Relaxed structures: Im-3m Mo(110) on Pbam Bi2Al4O9(001)

9 cells of Mo(110) on 1 of Bi2Al4O9(001), with [1-12] along [100]; the film is strained by −0.2% and −1.0% in the plane and +0.4% along its normal. The learned potential PET-MAD placed the film on the substrate, for up to three pairs of terminations. DFT then relaxed up to 6 Å on each side of the interface, with the rest of the substrate held and the rest of the film rigid, and the same atoms of each slab alone.

The interface (Al32Bi16Mo54O72), relaxed in r2SCAN+rVV10:
174
Lattice="7.6954 0 0 0 8.1016 0 0 0 50.4" pbc="T T F"
O 4.895 3.66 7.458
O 6.647 7.711 7.458
Bi 4.872 1.595 7.579
Bi 6.675 5.645 7.583
O 3.259 2.251 8.847
O 0.592 6.307 8.847
O 6.567 1.714 8.881
O 4.977 5.763 8.88
Al 7.449 0.026 9.021
Al 4.092 4.074 9.02
O 1 0.72 10.153
Al 2.677 1.298 10.241
O 2.845 4.769 10.151
Al 1.171 5.353 10.241
Al 6.632 2.748 10.348
Al 4.911 6.797 10.348
O 5.025 3.432 10.417
O 6.516 7.486 10.417
O 0.109 4.003 10.485
O 3.732 8.045 10.491
O 2.818 2.42 11.644
O 1.028 6.472 11.645
Al 0.004 0.007 11.678
Al 3.842 4.057 11.677
O 6.767 1.679 11.757
O 4.777 5.726 11.757
O 1.102 0.554 13.132
Bi 5.132 1.337 13.132
Bi 1.285 2.713 13.132
O 4.949 3.496 13.132
O 2.746 4.605 13.132
Bi 6.411 5.388 13.132
Bi 2.563 6.764 13.132
O 6.594 7.547 13.132
Al 0 0 14.609
O 6.722 1.67 14.553
O 2.874 2.381 14.553
Al 3.848 4.051 14.609
O 4.821 5.721 14.553
O 0.974 6.432 14.553
O 3.848 0 15.97
O 1.058 0.706 15.97
Al 2.703 1.313 15.97
Al 6.551 2.737 15.97
O 4.905 3.345 15.97
O 0 4.051 15.97
O 2.79 4.757 15.97
Al 1.145 5.364 15.97
Al 4.992 6.788 15.97
O 6.638 7.396 15.97
Al 0 0 17.331
Al 3.848 4.051 17.331
O 6.722 1.67 17.388
O 2.874 2.381 17.388
O 4.821 5.721 17.388
O 0.974 6.432 17.388
O 1.102 0.554 18.809
Bi 5.132 1.337 18.809
Bi 1.285 2.713 18.809
O 4.949 3.496 18.809
O 2.746 4.605 18.809
Bi 6.411 5.388 18.809
Bi 2.563 6.764 18.809
O 6.594 7.547 18.809
O 6.722 1.67 20.23
O 2.874 2.381 20.23
O 4.821 5.721 20.23
O 0.974 6.432 20.23
Al 0 0 20.286
Al 3.848 4.051 20.286
O 3.848 0 21.647
O 1.058 0.706 21.647
Al 2.703 1.313 21.647
Al 6.551 2.737 21.647
O 4.905 3.345 21.647
O 0 4.051 21.647
O 2.79 4.757 21.647
Al 1.145 5.364 21.647
Al 4.992 6.788 21.647
O 6.638 7.396 21.647
Al 0 0 23.008
Al 3.848 4.051 23.008
O 6.722 1.67 23.064
O 2.874 2.381 23.064
O 4.821 5.721 23.064
O 0.974 6.432 23.064
O 1.11 0.573 24.495
Bi 5.119 1.315 24.469
Bi 1.276 2.738 24.479
O 4.943 3.483 24.493
O 2.736 4.622 24.483
Bi 6.417 5.37 24.47
Bi 2.571 6.785 24.475
O 6.6 7.534 24.485
Al 0.025 0.009 25.947
O 6.708 1.629 25.896
O 2.847 2.44 25.924
Al 3.824 4.069 25.946
O 4.812 5.703 25.875
O 0.998 6.474 25.917
O 3.898 0.066 26.99
O 7.667 4.033 27.043
Al 4.981 6.814 27.24
Al 2.784 1.371 27.344
Al 6.532 2.711 27.285
O 4.934 3.414 27.334
Al 1.068 5.372 27.322
O 6.621 7.402 27.297
O 1.122 0.705 27.413
O 2.725 4.747 27.366
Al 3.913 4.114 28.63
Al 7.602 8.051 28.636
O 6.787 1.672 28.731
O 4.64 5.863 28.703
O 3.003 2.452 28.796
O 0.897 6.443 28.751
Bi 0.883 2.813 29.59
Bi 2.928 7.099 29.586
O 7.372 7.812 30.522
O 4.143 4.166 30.559
Mo 0.76 1.058 31.873
Mo 3.245 2.828 31.899
Mo 5.786 4.67 31.859
Mo 3.16 5.532 31.938
Mo 0.692 6.428 31.85
Mo 5.843 7.347 31.893
Mo 5.852 1.948 32.022
Mo 3.305 0.203 32.082
Mo 0.649 3.817 32.115
Mo 7.085 0.117 34.106
Mo 4.54 1.054 34.122
Mo 7.087 2.845 34.12
Mo 4.532 3.757 34.092
Mo 1.974 4.641 34.137
Mo 7.091 5.576 34.13
Mo 4.528 6.426 34.137
Mo 1.948 7.357 34.113
Mo 1.965 1.944 34.197
Mo 3.244 0.137 36.381
Mo 0.673 1.049 36.365
Mo 5.81 1.948 36.358
Mo 3.241 2.838 36.366
Mo 0.681 3.758 36.383
Mo 5.815 4.639 36.367
Mo 3.253 5.547 36.363
Mo 0.676 6.446 36.359
Mo 5.799 7.354 36.361
Mo 7.09 0.147 38.591
Mo 4.525 1.047 38.591
Mo 1.96 1.947 38.591
Mo 7.09 2.847 38.591
Mo 4.525 3.747 38.591
Mo 1.96 4.647 38.591
Mo 7.09 5.548 38.591
Mo 4.525 6.448 38.591
Mo 1.96 7.348 38.591
Mo 3.244 0.148 40.824
Mo 0.679 1.048 40.824
Mo 5.809 1.948 40.824
Mo 3.244 2.848 40.824
Mo 0.679 3.748 40.824
Mo 5.809 4.649 40.824
Mo 3.244 5.549 40.824
Mo 0.679 6.449 40.824
Mo 5.809 7.349 40.824
Mo 7.091 0.146 42.964
Mo 4.526 1.046 42.964
Mo 1.961 1.946 42.964
Mo 7.091 2.846 42.964
Mo 4.526 3.747 42.964
Mo 1.961 4.647 42.964
Mo 7.091 5.547 42.964
Mo 4.526 6.447 42.964
Mo 1.961 7.347 42.964

The strained slab of Im-3m Mo(110) alone (Mo54), relaxed in r2SCAN+rVV10:
54
Lattice="7.6954 0 0 0 8.1016 0 0 0 24" pbc="T T F"
Mo 3.203 0.169 6.519
Mo 0.638 1.069 6.519
Mo 5.768 1.969 6.519
Mo 3.203 2.869 6.519
Mo 0.638 3.769 6.519
Mo 5.768 4.669 6.519
Mo 3.203 5.569 6.519
Mo 0.638 6.47 6.519
Mo 5.768 7.37 6.519
Mo 7.051 0.168 8.642
Mo 4.486 1.068 8.642
Mo 1.921 1.968 8.642
Mo 7.051 2.868 8.642
Mo 4.486 3.768 8.642
Mo 1.921 4.669 8.642
Mo 7.051 5.569 8.642
Mo 4.486 6.469 8.642
Mo 1.921 7.369 8.642
Mo 3.203 0.168 10.886
Mo 0.638 1.069 10.886
Mo 5.769 1.969 10.886
Mo 3.203 2.869 10.886
Mo 0.638 3.769 10.886
Mo 5.769 4.669 10.886
Mo 3.203 5.569 10.886
Mo 0.638 6.47 10.886
Mo 5.769 7.37 10.886
Mo 7.051 0.168 13.11
Mo 4.486 1.069 13.11
Mo 1.92 1.969 13.11
Mo 7.051 2.869 13.11
Mo 4.486 3.769 13.11
Mo 1.92 4.669 13.11
Mo 7.051 5.569 13.11
Mo 4.486 6.47 13.11
Mo 1.92 7.37 13.11
Mo 3.204 0.169 15.343
Mo 0.639 1.07 15.343
Mo 5.769 1.97 15.343
Mo 3.204 2.87 15.343
Mo 0.639 3.77 15.343
Mo 5.769 4.67 15.343
Mo 3.204 5.571 15.343
Mo 0.639 6.471 15.343
Mo 5.769 7.371 15.343
Mo 7.052 0.168 17.484
Mo 4.487 1.068 17.484
Mo 1.921 1.968 17.484
Mo 7.052 2.868 17.484
Mo 4.487 3.768 17.484
Mo 1.921 4.669 17.484
Mo 7.052 5.569 17.484
Mo 4.487 6.469 17.484
Mo 1.921 7.369 17.484
